Relaxed point defects in MgZnSn2As4 (I-4)

Each is one defect in a periodic cell, named by the atoms that it adds and removes. Nearby atoms may have rearranged, and its site needn't be the most stable one. Unless it was free, the lattice is the bulk crystal's, which may come from another functional.

Nb in place of one Sn atom (As24Mg6NbSn11Zn6, charge +1), loosely relaxed in r2SCAN+rVV10:
48
Lattice="2.9711 -8.9134 -5.9239 2.9711 8.9134 -5.9239 8.9134 -2.9711 5.9239" pbc="T T T"
Zn 5.87 -2.949 -8.864
Zn 5.929 2.977 -8.872
As 4.467 -4.385 -7.463
As 7.388 -1.567 -7.479
As 4.504 1.558 -7.431
Mg 8.943 -3.025 -6.016
Sn 5.909 -5.899 -5.915
Sn 5.923 -0.054 -5.937
Mg 8.87 2.931 -5.827
Mg 3.019 2.976 -5.838
As 4.372 -7.358 -4.4
As 7.531 -4.509 -4.427
As 13.437 -4.491 -4.417
As 4.395 -1.494 -4.393
As 10.311 -1.465 -4.442
As 7.388 1.38 -4.269
As 4.491 4.539 -4.29
Sn 5.942 -8.88 -2.966
Zn 8.883 -5.954 -2.961
Sn 5.972 -3.012 -2.956
Sn 11.866 -2.969 -2.957
Zn 2.997 -0.069 -2.977
Nb 5.954 2.979 -2.99
Zn 8.99 -0.049 -2.932
As 4.406 1.554 -1.651
As 7.508 4.415 -1.662
As 10.333 -10.464 -1.509
As 7.453 -7.329 -1.486
As 4.419 -4.567 -1.504
As 10.326 -4.539 -1.536
As 1.558 -1.414 -1.504
As 7.49 -1.425 -1.527
As 10.39 1.391 -1.498
Mg 5.931 0.062 -0.101
Sn 8.905 -8.898 0.006
Mg 11.847 -5.949 -0.004
Sn 8.91 -2.986 0.009
Sn 3.029 -2.945 -0.008
Mg 0.01 0.012 -0.011
Sn 8.925 2.931 0.013
As 10.463 -7.481 1.543
As 10.482 -1.571 1.545
As 4.556 -1.456 1.495
As 7.325 1.531 1.519
As 7.344 -4.396 1.552
Zn 5.949 -2.884 2.923
Sn 8.894 -0.023 2.94
Sn 8.921 -5.935 2.972

Nb in place of one Sn atom (As24Mg6NbSn11Zn6, charge -1, atomic moments summing to 1.6 μB), relaxed in r2SCAN+rVV10:
48
Lattice="2.9711 -8.9134 -5.9239 2.9711 8.9134 -5.9239 8.9134 -2.9711 5.9239" pbc="T T T"
Zn 5.924 -3.003 -8.896
Sn 8.908 -0.002 -8.888
Zn 5.907 2.975 -8.848
As 7.383 -1.592 -7.471
As 4.503 -4.398 -7.435
As 4.503 1.543 -7.408
Mg 8.948 -3.016 -5.979
Mg 2.977 -8.913 -5.92
Sn 5.936 -5.99 -5.925
Sn 5.998 -0.019 -5.915
Sn 11.873 0.006 -5.918
Mg 8.879 2.943 -5.884
Mg 2.995 2.999 -5.874
Sn 5.915 5.956 -5.92
As 4.353 -7.367 -4.365
As 7.503 -4.515 -4.425
As 13.462 -4.52 -4.39
As 4.394 -1.452 -4.415
As 10.316 -1.455 -4.408
As 7.477 1.425 -4.332
As 4.44 4.498 -4.343
Zn 8.903 -5.945 -2.982
Sn 5.95 -2.99 -2.971
Sn 11.896 -2.975 -2.963
Zn 3.005 -0.018 -2.968
Zn 8.95 -0.007 -2.964
Nb 5.953 2.966 -2.983
Sn 11.864 2.986 -2.953
As 4.421 1.466 -1.599
As 7.479 4.47 -1.6
As 10.34 -10.468 -1.514
As 7.473 -7.338 -1.517
As 4.397 -4.526 -1.509
As 10.339 -4.536 -1.531
As 1.542 -1.389 -1.543
As 7.492 -1.421 -1.53
As 10.359 1.404 -1.502
Mg 5.926 0.036 -0.063
Mg 11.874 -5.95 -0.004
Sn 8.912 -2.975 0.003
Sn 8.914 2.993 -0.006
As 10.457 -7.472 1.541
As 7.335 -4.386 1.531
As 4.541 -1.5 1.498
As 10.476 -1.548 1.53
As 7.353 1.535 1.514
Zn 5.918 -2.931 2.966
Sn 8.91 -0.004 2.955

Nb in place of one Sn atom (As24Mg6NbSn11Zn6, charge -3, atomic moments summing to 1.4 μB), loosely relaxed in r2SCAN+rVV10:
48
Lattice="2.9711 -8.9134 -5.9239 2.9711 8.9134 -5.9239 8.9134 -2.9711 5.9239" pbc="T T T"
Mg 5.94 0.02 -11.814
Zn 5.926 -2.958 -8.918
Sn 8.828 -0.225 -8.908
As 4.485 -4.36 -7.488
As 4.635 1.559 -7.369
As 7.069 -1.574 -7.268
Sn 5.901 -5.912 -5.91
Mg 3.024 -2.882 -5.926
Mg 8.805 -2.9 -5.943
Mg 3.056 2.949 -5.89
Mg 8.939 2.861 -5.925
Nb 5.909 0.045 -5.83
As 10.282 -1.368 -4.486
As 4.388 -7.353 -4.39
As 7.503 -4.498 -4.396
As 13.417 -4.49 -4.392
As 4.394 -1.354 -4.362
As 7.492 1.387 -4.377
As 4.408 4.553 -4.376
Zn 2.948 -5.95 -2.995
Zn 8.887 -5.944 -2.955
Sn 5.91 -2.976 -2.952
Sn 11.88 -2.854 -2.953
Zn 8.974 0.028 -2.981
Sn 5.966 2.98 -2.953
Zn 8.911 5.901 -2.994
Zn 2.932 -0.032 -2.894
As 10.34 -10.498 -1.554
As 7.452 -7.415 -1.614
As 7.551 -1.42 -1.56
As 4.423 -4.623 -1.52
As 10.338 -4.528 -1.534
As 1.531 -1.45 -1.461
As 4.368 1.445 -1.502
As 10.394 1.375 -1.494
As 7.453 4.591 -1.485
Sn 8.91 -8.883 -0.059
Mg 5.988 0.006 -0.083
Sn 3.055 -3.019 -0.009
Sn 8.91 -2.996 0.006
Sn 8.933 2.995 -0.017
As 4.68 -1.59 1.415
As 10.525 -7.472 1.473
As 7.354 -4.454 1.529
As 10.478 -1.549 1.538
As 7.348 1.55 1.5
Sn 8.952 -5.985 2.947
Sn 8.897 -0.002 2.945

Nb in place of one Sn atom (As24Mg6NbSn11Zn6, charge -2, atomic moments summing to 0.8 μB), relaxed in r2SCAN+rVV10:
48
Lattice="2.9711 -8.9134 -5.9239 2.9711 8.9134 -5.9239 8.9134 -2.9711 5.9239" pbc="T T T"
Mg 5.944 -0.002 -11.822
Zn 5.922 -3.052 -8.902
Sn 8.889 -0.032 -8.885
Zn 5.875 2.977 -8.813
As 7.373 -1.633 -7.487
As 4.504 -4.418 -7.417
As 4.493 1.526 -7.387
Mg 8.946 -3.026 -5.992
Sn 5.931 -6.053 -5.921
Sn 6.058 -0.004 -5.906
Sn 11.855 0.006 -5.916
Mg 2.998 3.004 -5.877
Mg 8.854 2.951 -5.892
Sn 5.843 5.929 -5.923
As 7.507 -4.528 -4.443
As 13.477 -4.546 -4.375
As 4.414 -1.452 -4.435
As 10.3 -1.466 -4.411
As 4.319 -7.37 -4.317
As 7.492 1.482 -4.265
As 4.439 4.409 -4.278
Zn 8.892 -5.949 -2.978
Sn 5.955 -3.003 -2.989
Sn 11.903 -2.983 -2.966
Zn 3.017 -0.023 -2.997
Zn 8.956 -0.004 -2.963
Nb 5.965 2.958 -2.939
As 1.526 -1.35 -1.569
As 4.45 1.427 -1.611
As 7.479 4.477 -1.614
As 10.336 -10.473 -1.498
As 7.448 -7.345 -1.517
As 4.39 -4.506 -1.518
As 10.34 -4.547 -1.527
As 7.494 -1.426 -1.539
As 10.369 1.405 -1.504
Mg 11.878 -5.959 0.004
Sn 8.915 -2.973 -0.004
Mg 5.923 0.008 -0.048
Sn 8.912 2.997 -0.006
As 10.44 -7.472 1.549
As 7.319 -4.373 1.514
As 4.512 -1.517 1.483
As 10.473 -1.537 1.523
As 7.351 1.525 1.521
Sn 8.878 -5.903 2.966
Zn 5.91 -2.913 2.961
Sn 8.906 -0.004 2.965

Nb in place of one Sn atom (As24Mg6NbSn11Zn6, atomic moments summing to 0.8 μB), loosely relaxed in r2SCAN+rVV10:
48
Lattice="2.9711 -8.9134 -5.9239 2.9711 8.9134 -5.9239 8.9134 -2.9711 5.9239" pbc="T T T"
Mg 5.94 -0.005 -11.829
Zn 5.948 -3.002 -8.896
As 4.51 -4.388 -7.44
As 7.306 -1.496 -7.448
As 4.559 1.499 -7.446
Sn 5.939 -5.949 -5.914
Mg 3.024 -2.903 -5.916
Mg 8.856 -2.943 -5.936
Nb 5.93 -0.007 -5.94
Mg 2.999 2.937 -5.935
Mg 8.896 2.906 -5.902
Sn 5.952 5.932 -5.917
As 4.375 -7.367 -4.385
As 7.507 -4.516 -4.397
As 13.433 -4.516 -4.387
As 4.478 -1.356 -4.393
As 10.327 -1.416 -4.437
As 7.411 1.355 -4.426
As 4.377 4.502 -4.409
Sn 5.958 -8.917 -2.968
Zn 2.952 -5.914 -2.966
Zn 8.926 -5.946 -2.972
Sn 11.858 -2.961 -2.97
Zn 2.935 -0.013 -2.953
Zn 8.949 0.002 -2.97
Sn 5.932 2.973 -2.957
Zn 8.893 5.937 -2.955
Sn 5.949 -2.993 -2.947
As 10.354 -10.486 -1.529
As 7.497 -7.348 -1.525
As 4.41 -4.552 -1.502
As 10.341 -4.533 -1.519
As 1.538 -1.42 -1.503
As 7.505 -1.414 -1.532
As 4.385 1.407 -1.524
As 10.358 1.411 -1.518
As 7.459 4.542 -1.508
Sn 8.945 -8.901 -0.013
Sn 8.89 -2.992 0.008
Mg 5.948 -0.005 -0.026
Sn 8.906 2.972 0.007
As 10.502 -7.442 1.507
As 7.325 -4.428 1.538
As 10.466 -1.553 1.515
As 4.546 -1.536 1.515
As 7.353 1.525 1.521
Sn 8.921 -5.942 2.96
Sn 8.92 -0.007 2.958
